Relaxed structures: Zn0.3125Cd0.6875Se/Zn0.5Cd0.4375Mg0.0625S0.6875Se0.3125 on InP(001)

Each layer is strained to the substrate's lattice, and an alloy is one quasirandom cell.

Bulk Zn0.5Cd0.4375Mg0.0625S0.6875Se0.3125, strained in its (001) plane (7 Cd, 1 Mg, 11 S, 5 Se and 8 Zn atoms), relaxed in r2SCAN+rVV10:
32
Lattice="8.3226 0 0 0 8.3226 0 0 0 10.7693" pbc="T T T"
Cd 4.224 0.012 0.619
Zn 8.283 0.089 0.664
Cd 0.005 4.065 0.694
Cd 4.161 4.13 0.657
Se 1.985 0.129 2.025
S 2.09 4.029 2.147
Se 6.361 0.008 2.17
Se 6.237 4.157 2.282
Zn 6.276 2.049 3.544
Zn 2.046 2.106 3.485
Cd 1.973 6.22 3.453
Zn 6.342 6.274 3.536
S 4.154 1.969 4.641
S 0.005 2.095 4.766
Se 4.255 6.346 4.797
S 8.209 6.24 4.926
Zn 8.282 0.061 6.021
Zn 4.192 0.12 6.053
Cd 4.216 4.045 6.093
Zn 8.278 4.11 6.058
S 2.071 0.034 7.134
S 6.245 0.118 7.296
S 1.952 4.134 7.272
S 6.384 4.063 7.443
Cd 2.091 6.29 8.597
Mg 6.232 6.286 8.561
Cd 2.024 2.031 8.688
Zn 6.277 2.047 8.661
S 4.277 2.086 9.908
S 8.185 1.957 10.043
S 4.227 6.222 9.963
Se 8.268 6.347 10.114

A superlattice of the two layers (26 Cd, 1 Mg, 15 S, 33 Se and 21 Zn atoms), relaxed in r2SCAN:
96
Lattice="8.3226 0 0 0 8.3226 0 0 0 34.4227" pbc="T T T"
Zn 8.286 0.057 0.721
Cd 4.217 4.076 0.743
Zn 8.268 4.124 0.726
Zn 4.189 0.122 0.754
Se 2.068 0.027 2.01
Se 1.965 4.164 2.09
Se 6.246 0.139 2.152
Se 6.357 4.051 2.266
Cd 2.062 6.281 3.63
Cd 2.05 2.07 3.664
Zn 6.271 2.059 3.696
Cd 6.252 6.289 3.679
Se 4.256 2.08 5.116
Se 8.223 2.066 5.175
Se 0.023 6.243 5.282
Se 4.131 6.243 5.252
Cd 0.02 0.03 6.829
Cd 4.131 0.047 6.804
Cd 0.021 4.117 6.831
Cd 4.134 4.113 6.807
Se 6.232 4.156 8.39
Se 6.236 8.321 8.371
Se 2.074 0.109 8.471
Se 2.083 4.033 8.492
Zn 2.058 2.055 9.967
Cd 6.263 2.067 9.977
Cd 2.061 6.242 9.962
Cd 6.267 6.248 9.966
Se 4.053 1.98 11.407
Se 0.107 2.081 11.487
Se 4.173 6.33 11.537
Se 8.315 6.23 11.615
Zn 0.005 0.032 12.887
Zn 4.167 0.033 12.893
Zn 0.018 4.118 12.906
Cd 4.168 4.112 12.955
Se 2.083 0 14.212
Se 6.249 0.114 14.264
Se 6.383 4.045 14.394
Se 1.958 4.16 14.37
Zn 6.278 2.045 15.809
Cd 6.291 6.279 15.821
Cd 2.05 2.022 15.887
Cd 2.03 6.301 15.886
Se 4.296 2.083 17.258
Se 8.191 1.954 17.364
Se 4.174 6.212 17.394
Se 8.308 6.333 17.534
Cd 4.222 0.029 18.915
Zn 8.288 0.042 18.894
Cd 0.014 4.08 18.923
Cd 4.154 4.099 18.968
Se 1.968 0.132 20.298
Se 6.382 0.007 20.432
S 2.07 4.02 20.433
Se 6.263 4.152 20.549
Cd 1.977 6.223 21.729
Zn 6.29 2.047 21.825
Zn 2.032 2.101 21.774
Zn 6.355 6.274 21.808
S 4.158 1.966 22.917
S 0.002 2.092 23.07
Se 4.264 6.351 23.065
S 8.215 6.242 23.21
Zn 4.196 0.119 24.339
Zn 8.284 0.057 24.324
Cd 4.217 4.05 24.364
Zn 8.281 4.117 24.354
S 2.078 0.035 25.432
S 6.242 0.108 25.599
S 1.959 4.139 25.562
S 6.378 4.069 25.733
Cd 2.089 6.291 26.9
Mg 6.219 6.277 26.871
Cd 2.034 2.039 26.985
Zn 6.276 2.049 26.954
S 4.283 2.091 28.214
S 8.189 1.967 28.337
S 4.222 6.224 28.275
Se 8.261 6.348 28.413
Cd 4.225 0.017 29.7
Zn 8.28 0.096 29.726
Cd 4.166 4.133 29.742
Cd 0.002 4.07 29.776
Se 1.978 0.136 31.096
Se 6.367 0.02 31.244
S 2.089 4.033 31.233
Se 6.239 4.157 31.374
Cd 1.972 6.233 32.535
Zn 6.273 2.048 32.643
Zn 2.046 2.106 32.566
Zn 6.343 6.287 32.613
S 4.149 1.966 33.743
S 0.006 2.094 33.87
Se 4.258 6.375 33.872
S 8.205 6.25 34.014
